Relaxed point defects in Cd2OS (I-42d)

Each is one defect in a periodic cell, named by the atoms that it adds and removes. Nearby atoms may have rearranged, and its site needn't be the most stable one. Unless it was free, the lattice is the bulk crystal's, which may come from another functional.

Sb in place of one Cd atom (Cd23O12S12Sb, charge +3), loosely relaxed in r2SCAN:
48
Lattice="2.7392 -8.2176 -5.4022 2.7392 8.2176 -5.4022 8.2176 -2.7392 5.4022" pbc="T T T"
O 5.469 -2.751 -8.082
Cd 3.997 -3.788 -6.835
Cd 6.744 -1.693 -6.672
Cd 4.073 1.586 -6.733
S 5.428 -5.557 -5.421
O 8.183 -2.722 -5.411
S 10.872 0.003 -5.442
S 5.509 0.058 -5.385
O 2.759 2.718 -5.427
O 8.187 2.767 -5.368
S 5.426 5.49 -5.347
O 2.925 -7.994 -5.173
Sb 3.982 -6.829 -4.054
Cd 3.825 -1.35 -4.11
Cd 7.186 -4.053 -3.993
Cd 12.567 -4.143 -3.992
Cd 9.229 -1.328 -4.044
Cd 7.102 1.435 -3.97
Cd 3.782 4.061 -4.032
O 2.906 -5.668 -2.956
S 10.952 -2.686 -2.768
S 5.425 -8.134 -2.704
O 8.238 -5.481 -2.736
S 5.424 -2.769 -2.746
O 2.737 -0.008 -2.716
O 8.169 0.01 -2.678
O 8.226 5.49 -2.658
S 10.971 2.696 -2.641
S 5.422 2.78 -2.617
Cd 9.558 -9.775 -1.387
Cd 9.603 -4.334 -1.397
Cd 1.417 -1.125 -1.412
Cd 6.847 -1.148 -1.359
Cd 4.21 0.954 -1.436
Cd 6.903 -6.402 -1.282
Cd 4.12 -4.315 -1.27
Cd 9.552 1.04 -1.325
Cd 6.853 4.401 -1.313
O 10.94 -5.471 -0.027
S 8.193 -2.787 -0.003
O 5.497 -0.023 0.022
S 8.258 2.765 -0.008
Cd 9.766 -6.793 1.243
Cd 4.475 -1.459 1.286
Cd 9.877 -1.417 1.286
Cd 6.612 1.369 1.328
Cd 6.591 -4.129 1.415
S 8.258 -0.043 2.664

Sb in place of one Cd atom (Cd23O12S12Sb, charge +1), loosely relaxed in r2SCAN:
48
Lattice="2.7392 -8.2176 -5.4022 2.7392 8.2176 -5.4022 8.2176 -2.7392 5.4022" pbc="T T T"
O 5.46 -2.762 -8.051
Cd 4.093 1.7 -6.758
Cd 4.094 -3.876 -6.72
Cd 6.844 -1.652 -6.744
O 8.169 -2.777 -5.389
O 2.749 -2.729 -5.42
S 10.97 -0.038 -5.398
S 5.502 0.053 -5.443
O 8.21 2.744 -5.373
S 5.448 5.501 -5.334
S 5.286 -5.675 -5.217
Cd 9.269 -1.383 -4.057
Cd 3.852 -1.332 -4.111
Cd 12.591 -4.151 -4.035
Cd 7.101 -4.141 -4.025
Cd 7.093 1.405 -4.01
Cd 3.802 4.09 -4.021
Sb 3.622 -7.012 -3.871
S 5.563 -8.216 -2.691
O 8.215 -5.491 -2.702
O 2.813 -5.392 -2.695
S 5.463 -2.72 -2.735
S 10.966 -2.716 -2.712
O 2.75 -0.004 -2.728
O 8.204 0.007 -2.715
S 10.947 2.691 -2.7
O 8.221 5.45 -2.679
S 5.403 2.724 -2.617
Cd 9.6 -9.878 -1.376
Cd 9.598 -4.373 -1.376
Cd 1.412 -1.161 -1.438
Cd 6.849 -1.089 -1.37
Cd 6.889 -6.53 -1.281
Cd 4.143 -4.295 -1.27
Cd 4.066 1.029 -1.305
Cd 9.56 1.07 -1.345
Cd 6.834 4.386 -1.337
S 8.204 -2.752 -0.015
O 0.096 -0.018 -0.036
O 5.491 -0.005 0.006
O 10.954 0.009 -0.002
S 8.22 2.741 0.004
Cd 9.855 -6.815 1.312
Cd 4.459 -1.41 1.332
Cd 9.869 -1.39 1.316
Cd 6.591 -4.122 1.375
Cd 6.581 1.357 1.363
S 8.242 -0.021 2.695

Sb in place of one Cd atom (Cd23O12S12Sb, charge +2, atomic moments summing to 0.7 μB), loosely relaxed in r2SCAN:
48
Lattice="2.7392 -8.2176 -5.4022 2.7392 8.2176 -5.4022 8.2176 -2.7392 5.4022" pbc="T T T"
O 5.467 -2.766 -8.061
Cd 4.055 -3.845 -6.763
Cd 6.8 -1.673 -6.712
Cd 4.085 1.633 -6.734
O 8.183 -2.744 -5.398
S 5.5 0.039 -5.409
S 10.918 -0.016 -5.418
O 2.746 2.726 -5.409
O 8.194 2.748 -5.369
O 2.862 -8.133 -5.302
S 5.396 -5.606 -5.322
S 5.433 5.481 -5.344
Cd 3.831 -1.352 -4.1
Sb 3.804 -6.891 -3.991
Cd 12.572 -4.166 -3.998
Cd 7.153 -4.092 -4.005
Cd 9.254 -1.358 -4.043
Cd 7.101 1.403 -3.992
Cd 3.793 4.065 -4.018
O 2.844 -5.533 -2.805
S 5.476 -8.171 -2.713
O 8.223 -5.492 -2.711
S 5.437 -2.755 -2.73
S 10.961 -2.707 -2.733
O 2.737 -0.013 -2.713
O 8.187 -0.001 -2.688
S 10.951 2.701 -2.654
O 8.214 5.466 -2.661
S 5.426 2.743 -2.626
Cd 9.568 -9.842 -1.366
Cd 9.601 -4.366 -1.378
Cd 1.408 -1.139 -1.407
Cd 6.844 -1.126 -1.356
Cd 4.147 0.987 -1.374
Cd 6.881 -6.476 -1.287
Cd 4.122 -4.321 -1.27
Cd 9.554 1.05 -1.326
Cd 6.839 4.379 -1.316
O 10.95 -5.485 -0.012
S 8.197 -2.78 0
O 5.487 -0.028 0.024
S 8.232 2.74 0.01
Cd 9.796 -6.805 1.294
Cd 4.445 -1.438 1.321
Cd 9.867 -1.406 1.31
Cd 6.58 -4.129 1.398
Cd 6.588 1.349 1.357
S 8.241 -0.042 2.699

Sb in place of one Cd atom (Cd23O12S12Sb, charge +3), loosely relaxed in HSE06:
48
Lattice="2.7392 -8.2176 -5.4022 2.7392 8.2176 -5.4022 8.2176 -2.7392 5.4022" pbc="T T T"
O 5.466 -2.754 -8.073
Cd 3.993 -3.799 -6.837
Cd 6.742 -1.695 -6.668
Cd 4.055 1.564 -6.72
S 5.408 -5.563 -5.409
O 8.183 -2.723 -5.408
S 10.869 0.01 -5.441
S 5.506 0.053 -5.387
O 2.753 2.718 -5.421
O 8.204 2.764 -5.359
S 5.43 5.482 -5.343
O 2.935 -7.988 -5.167
Sb 3.978 -6.834 -4.052
Cd 3.836 -1.357 -4.113
Cd 7.183 -4.053 -3.992
Cd 12.559 -4.148 -3.979
Cd 9.231 -1.32 -4.047
Cd 7.096 1.433 -3.973
Cd 3.787 4.06 -4.028
O 2.916 -5.675 -2.967
S 10.945 -2.687 -2.772
S 5.405 -8.127 -2.712
O 8.232 -5.478 -2.736
S 5.432 -2.771 -2.745
O 2.75 -0.009 -2.723
O 8.17 0.015 -2.678
O 8.218 5.498 -2.659
S 10.98 2.695 -2.643
S 5.428 2.775 -2.618
Cd 9.542 -9.75 -1.399
Cd 9.599 -4.326 -1.399
Cd 6.852 -1.153 -1.361
Cd 1.45 -1.149 -1.428
Cd 4.208 0.961 -1.434
Cd 6.901 -6.408 -1.286
Cd 4.152 -4.299 -1.25
Cd 9.554 1.049 -1.324
Cd 6.853 4.393 -1.31
O 10.946 -5.465 -0.038
S 8.191 -2.786 0
O 5.494 -0.026 0.015
S 8.257 2.766 -0.004
Cd 9.762 -6.781 1.224
Cd 4.467 -1.454 1.281
Cd 9.868 -1.418 1.292
Cd 6.608 1.372 1.322
Cd 6.602 -4.124 1.426
S 8.253 -0.04 2.66

Sb in place of one Cd atom (Cd23O12S12Sb, charge +1), relaxed in HSE06:
48
Lattice="2.7392 -8.2176 -5.4022 2.7392 8.2176 -5.4022 8.2176 -2.7392 5.4022" pbc="T T T"
O 5.465 -2.767 -8.048
Cd 4.096 1.696 -6.759
Cd 4.086 -3.88 -6.728
Cd 6.841 -1.647 -6.74
O 8.172 -2.773 -5.391
O 2.75 -2.727 -5.425
S 10.967 -0.036 -5.404
S 5.498 0.055 -5.444
O 8.214 2.746 -5.369
S 5.454 5.496 -5.333
S 5.266 -5.68 -5.213
Cd 9.274 -1.377 -4.054
Cd 3.861 -1.335 -4.114
Cd 12.588 -4.151 -4.026
Cd 7.1 -4.137 -4.025
Cd 7.084 1.408 -4.009
Cd 3.81 4.086 -4.022
Sb 3.605 -7.014 -3.875
S 5.544 -8.208 -2.695
O 8.213 -5.489 -2.704
O 2.821 -5.392 -2.696
S 5.471 -2.719 -2.736
S 10.969 -2.711 -2.713
O 2.752 -0.01 -2.73
O 8.199 0.009 -2.712
S 10.957 2.684 -2.705
O 8.222 5.456 -2.677
S 5.402 2.722 -2.61
Cd 9.604 -9.871 -1.375
Cd 9.598 -4.365 -1.379
Cd 1.416 -1.169 -1.437
Cd 6.847 -1.094 -1.367
Cd 6.886 -6.533 -1.282
Cd 4.15 -4.292 -1.272
Cd 4.062 1.03 -1.304
Cd 9.561 1.075 -1.344
Cd 6.837 4.379 -1.336
S 8.203 -2.751 -0.015
O 0.099 -0.022 -0.037
O 5.487 -0.006 0.009
O 10.955 0.006 -0.002
S 8.222 2.744 0.008
Cd 9.858 -6.819 1.305
Cd 4.45 -1.405 1.339
Cd 9.866 -1.395 1.316
Cd 6.599 -4.121 1.38
Cd 6.586 1.359 1.362
S 8.242 -0.025 2.688

Sb in place of one Cd atom (Cd23O12S12Sb, charge +2, atomic moments summing to 0.7 μB), relaxed in HSE06:
48
Lattice="2.7392 -8.2176 -5.4022 2.7392 8.2176 -5.4022 8.2176 -2.7392 5.4022" pbc="T T T"
O 5.468 -2.769 -8.056
Cd 4.049 -3.849 -6.768
Cd 6.797 -1.67 -6.707
Cd 4.078 1.622 -6.726
O 8.182 -2.746 -5.398
S 5.499 0.039 -5.405
S 10.911 -0.013 -5.422
O 2.741 2.724 -5.405
O 8.202 2.748 -5.363
O 2.87 -8.134 -5.302
S 5.375 -5.611 -5.318
S 5.438 5.475 -5.341
Cd 3.842 -1.357 -4.1
Sb 3.788 -6.894 -3.991
Cd 12.566 -4.167 -3.99
Cd 7.149 -4.091 -4.002
Cd 9.258 -1.355 -4.043
Cd 7.094 1.404 -3.99
Cd 3.798 4.063 -4.018
O 2.851 -5.539 -2.806
S 5.459 -8.164 -2.714
O 8.221 -5.49 -2.713
S 5.447 -2.755 -2.729
S 10.961 -2.706 -2.733
O 2.745 -0.017 -2.715
O 8.186 0 -2.687
S 10.96 2.696 -2.659
O 8.213 5.475 -2.663
S 5.424 2.74 -2.621
Cd 9.568 -9.826 -1.374
Cd 9.599 -4.357 -1.381
Cd 1.423 -1.152 -1.412
Cd 6.846 -1.133 -1.355
Cd 4.142 0.992 -1.37
Cd 6.88 -6.477 -1.29
Cd 4.136 -4.317 -1.266
Cd 9.554 1.056 -1.326
Cd 6.841 4.376 -1.317
O 10.953 -5.479 -0.019
S 8.198 -2.778 -0.001
O 5.486 -0.028 0.021
S 8.232 2.743 0.011
Cd 9.797 -6.803 1.28
Cd 4.439 -1.433 1.318
Cd 9.861 -1.411 1.315
Cd 6.589 -4.126 1.403
Cd 6.593 1.351 1.354
S 8.243 -0.04 2.691
